Relaxed surfaces of AsTe (Fm-3m)

Miller indices refer to the conventional cell with roughly a = 5.9 Å. A slab's termination, or an adsorbate's site, needn't be the most stable one. Unless it was free, the lattice is the bulk crystal's, which may come from another functional.

A (210) slab (6 As and 6 Te atoms), relaxed in RPBE with the first 6 atoms held:
12
Lattice="5.9824 0 0 -2.9912 6.6885 0 0 0 20.9485" pbc="T T F"
Te 2.991 4.025 6.013
As 0 3.922 6.152
As 2.991 6.495 6.996
Te 0 6.491 7.193
Te 0 2.675 8.555
As 2.991 2.675 8.555
Te 2.991 5.326 9.817
As 0 5.425 9.87
Te 2.991 1.559 11.264
As 0 1.562 11.437
As 2.991 4.143 12.271
Te 0 4.015 12.419

A (210) slab with N added as an adsorbate (6 As, 1 N and 6 Te atoms), relaxed in RPBE with the first 6 atoms held:
13
Lattice="5.9824 0 0 -2.9912 6.6885 0 0 0 20.9485" pbc="T T F"
Te 2.991 4.025 6.013
As 0 3.922 6.152
As 2.991 6.495 6.996
Te 0 6.491 7.193
Te 0 2.675 8.555
As 2.991 2.675 8.555
Te 2.991 5.292 9.868
As 0 5.401 10.002
Te 2.991 1.271 11.094
As 0 1.392 11.609
Te 0 4.025 12.562
As 2.991 5.202 12.775
N 0 0.259 13.044

A (210) slab with H added as an adsorbate (6 As, 1 H and 6 Te atoms), relaxed in RPBE with the first 6 atoms held:
13
Lattice="5.9824 0 0 -2.9912 6.6885 0 0 0 20.9485" pbc="T T F"
Te 2.991 4.025 6.013
As 0 3.922 6.152
As 2.991 6.495 6.996
Te 0 6.491 7.193
Te 0 2.675 8.555
As 2.991 2.675 8.555
Te 2.991 5.312 9.956
As 0 5.37 9.957
Te 2.991 1.505 11.386
As 0 1.532 11.738
As 2.991 4.114 12.35
Te 0 4.116 12.527
H 0 0.989 13.19

A (210) slab (6 As and 6 Te atoms), relaxed in RPBE with the first 6 atoms held:
12
Lattice="5.9824 0 0 -2.9912 6.6885 0 0 0 20.9485" pbc="T T F"
Te 2.991 4.025 6.013
As 0 3.922 6.152
As 2.991 6.495 6.996
Te 0 6.491 7.193
Te 0 2.675 8.555
As 2.991 2.675 8.555
Te 2.991 5.305 9.833
As 0 5.415 9.88
Te 2.991 1.579 11.305
As 0 1.58 11.432
As 2.991 4.138 12.29
Te 0 4.016 12.416

A (210) slab with OH added as an adsorbate (6 As, 1 H, 1 O and 6 Te atoms), relaxed in RPBE with the first 6 atoms held:
14
Lattice="5.9824 0 0 -2.9912 6.6885 0 0 0 20.9485" pbc="T T F"
Te 2.991 4.025 6.013
As 0 3.922 6.152
As 2.991 6.495 6.996
Te 0 6.491 7.193
Te 0 2.675 8.555
As 2.991 2.675 8.555
As -0.034 5.374 9.966
Te 2.983 5.434 9.957
Te 2.901 1.234 11.107
As 0.183 1.529 11.349
Te 0.188 4.022 12.473
As 2.984 4.336 12.518
H 3.01 6.609 13.171
O 3.063 5.751 13.659

A (210) slab with OH added as an adsorbate (6 As, 1 H, 1 O and 6 Te atoms), relaxed in RPBE with the first 6 atoms held:
14
Lattice="5.9824 0 0 -2.9912 6.6885 0 0 0 20.9485" pbc="T T F"
Te 2.991 4.025 6.013
As 0 3.922 6.152
As 2.991 6.495 6.996
Te 0 6.491 7.193
Te 0 2.675 8.555
As 2.991 2.675 8.555
Te 2.988 5.339 9.91
As 0.007 5.382 9.901
Te 2.982 1.569 11.403
As 0.003 1.583 11.813
As 2.991 4.141 12.328
Te 0.028 4.196 12.52
O -0.079 0.81 13.496
H 0.823 0.799 13.867

A (210) slab with H added as an adsorbate (6 As, 1 H and 6 Te atoms), relaxed in RPBE with the first 6 atoms held:
13
Lattice="5.9824 0 0 -2.9912 6.6885 0 0 0 20.9485" pbc="T T F"
Te 2.991 4.025 6.013
As 0 3.922 6.152
As 2.991 6.495 6.996
Te 0 6.491 7.193
Te 0 2.675 8.555
As 2.991 2.675 8.555
As -0.031 5.379 9.924
Te 2.954 5.435 9.858
Te 2.878 1.206 11.105
As 0.197 1.541 11.385
As 2.987 4.348 12.393
Te 0.215 4.062 12.463
H 2.907 5.762 13.027

A (210) slab with H added as an adsorbate (6 As, 1 H and 6 Te atoms), relaxed in RPBE with the first 6 atoms held:
13
Lattice="5.9824 0 0 -2.9912 6.6885 0 0 0 20.9485" pbc="T T F"
Te 2.991 4.025 6.013
As 0 3.922 6.152
As 2.991 6.495 6.996
Te 0 6.491 7.193
Te 0 2.675 8.555
As 2.991 2.675 8.555
Te 3.065 5.295 9.953
As -0.042 5.386 9.974
Te 2.999 1.519 11.402
As 0.119 1.53 11.766
As 3.039 4.133 12.361
Te 0.042 4.116 12.53
H 0.172 1.017 13.229

A (210) slab (6 As and 6 Te atoms), relaxed in RPBE with the first 6 atoms held:
12
Lattice="5.9824 0 0 -2.9912 6.6885 0 0 0 20.9485" pbc="T T F"
Te 2.991 4.025 6.013
As 0 3.922 6.152
As 2.991 6.495 6.996
Te 0 6.491 7.193
Te 0 2.675 8.555
As 2.991 2.675 8.555
Te 3.061 5.308 9.855
As -0.054 5.38 9.904
Te 2.897 1.566 11.298
As 0.175 1.548 11.505
As 3.008 4.141 12.286
Te 0.046 4.028 12.414
